Relaxed point defects in CaTh2Sb3 (Immm)

Each is one defect in a periodic cell, named by the atoms that it adds and removes. Nearby atoms may have rearranged, and its site needn't be the most stable one. Unless it was free, the lattice is the bulk crystal's, which may come from another functional.

One Ca vacancy (Ca7Sb24Th16), relaxed in r2SCAN:
47
Lattice="9.0413 0 -6.3734 0 0 -12.7469 0 13.5662 -25.4937" pbc="T T T"
Sb 6.776 11.285 -38.241
Th 2.242 11.345 -35.076
Th 6.799 11.345 -35.032
Th 4.523 9.035 -31.867
Sb 2.265 11.285 -31.867
Sb 6.801 11.287 -31.867
Ca 6.774 6.783 -28.682
Sb 0 9.058 -28.682
Sb 4.521 9.077 -28.68
Th 2.242 11.345 -28.659
Th 6.799 11.345 -28.702
Sb 2.255 6.783 -25.494
Sb 6.781 6.783 -25.494
Th 4.518 9.035 -25.494
Th 0 9.055 -25.494
Sb 2.241 11.287 -25.494
Sb 4.521 4.489 -22.307
Ca 2.267 6.783 -22.309
Ca 6.774 6.783 -22.305
Sb 0 9.058 -22.305
Sb 4.521 9.077 -22.307
Sb 6.801 2.279 -19.12
Th 0 4.534 -19.12
Th 4.523 4.532 -19.12
Sb 2.26 6.783 -19.12
Sb 6.787 6.783 -19.12
Th 0 9.033 -19.12
Th 6.799 2.221 -15.955
Th 2.242 2.221 -15.912
Sb 0 4.508 -15.936
Sb 4.521 4.489 -15.934
Ca 2.267 6.783 -15.932
Ca 4.493 0 -12.747
Sb 2.241 2.279 -12.747
Sb 6.776 2.281 -12.747
Th 0 4.511 -12.747
Th 4.518 4.532 -12.747
Sb 0 0 -9.604
Sb 4.521 0 -9.56
Th 2.242 2.221 -9.582
Sb 0 4.508 -9.558
Th 6.799 2.221 -9.538
Ca 0 0 -6.373
Ca 4.548 0 -6.373
Sb 2.265 2.281 -6.373
Sb 4.521 0 -3.187
Sb 0 0 -3.143

One Th vacancy (Ca8Sb24Th15), relaxed in r2SCAN:
47
Lattice="9.0413 0 -6.3734 0 0 -12.7469 0 13.5662 -25.4937" pbc="T T T"
Sb 6.782 11.299 -38.241
Th 2.266 11.326 -35.059
Sb 0 13.556 -35.056
Th 6.775 11.326 -35.049
Th 4.536 9.033 -31.867
Sb 2.259 11.299 -31.867
Sb 6.808 11.278 -31.867
Ca 6.813 6.745 -28.708
Sb 0 9.066 -28.685
Sb 4.521 9.064 -28.68
Th 2.266 11.326 -28.676
Th 6.775 11.326 -28.685
Sb 0 13.556 -28.678
Sb 2.284 6.798 -25.494
Sb 6.771 6.796 -25.494
Th 0 8.944 -25.494
Th 4.506 9.033 -25.494
Sb 2.234 11.278 -25.494
Sb 4.521 4.495 -22.307
Ca 2.228 6.745 -22.335
Ca 6.813 6.745 -22.279
Sb 0 9.066 -22.303
Sb 4.521 9.064 -22.307
Sb 6.784 2.313 -19.12
Th 0 4.539 -19.12
Th 4.59 4.525 -19.12
Sb 2.271 6.796 -19.12
Sb 6.758 6.798 -19.12
Th 0 9.045 -19.12
Th 6.813 2.272 -15.978
Sb 0 4.451 -15.956
Sb 4.521 0.003 -15.934
Th 2.229 2.272 -15.889
Sb 4.521 4.495 -15.934
Ca 2.228 6.745 -15.906
Ca 4.505 0.032 -12.747
Ca 0 0.062 -12.747
Sb 2.258 2.313 -12.747
Sb 6.768 2.306 -12.747
Th 4.451 4.525 -12.747
Sb 4.521 0.003 -9.56
Th 2.229 2.272 -9.605
Th 6.813 2.272 -9.516
Sb 0 4.451 -9.538
Ca 0 0.034 -6.373
Ca 4.536 0.032 -6.373
Sb 2.274 2.306 -6.373

One Sb vacancy (Ca8Sb23Th16), relaxed in r2SCAN:
47
Lattice="9.0413 0 -6.3734 0 0 -12.7469 0 13.5662 -25.4937" pbc="T T T"
Sb 6.781 11.283 -38.238
Th 2.252 11.329 -35.054
Th 6.755 11.344 -35.054
Sb 0 13.563 -35.054
Th 4.521 9.01 -31.867
Sb 2.261 11.283 -31.864
Sb 6.781 11.283 -31.87
Ca 6.771 6.789 -28.68
Sb 0 9.084 -28.68
Sb 4.521 9.052 -28.68
Th 2.286 11.344 -28.68
Th 6.789 11.329 -28.68
Sb 2.246 6.765 -25.479
Sb 6.796 6.765 -25.508
Th 0 9.013 -25.495
Th 4.521 9.01 -25.494
Sb 2.261 11.283 -25.497
Sb 4.491 4.503 -22.307
Ca 2.271 6.789 -22.307
Ca 6.776 6.782 -22.307
Sb 0 9.027 -22.307
Sb 4.52 9.052 -22.307
Sb 6.784 2.278 -19.109
Th 0 4.528 -19.069
Th 4.521 4.54 -19.12
Sb 2.246 6.765 -19.135
Sb 6.796 6.765 -19.106
Th 0 9.013 -19.119
Sb 4.56 0.027 -15.934
Th 2.27 2.245 -15.934
Th 6.824 2.249 -15.934
Sb 0 4.51 -15.934
Sb 4.55 4.503 -15.934
Ca 2.265 6.782 -15.934
Sb 6.784 2.278 -12.758
Th 0 4.528 -12.798
Ca 4.521 0.004 -12.747
Sb 2.258 2.278 -12.736
Th 4.521 4.54 -12.747
Sb 4.481 0.027 -9.56
Th 2.217 2.249 -9.56
Th 6.771 2.245 -9.56
Ca 0 -0.001 -6.372
Ca 4.521 0.004 -6.373
Sb 2.258 2.278 -6.384
Sb 0 0.007 -3.187
Ca 0 -0.001 -0.001
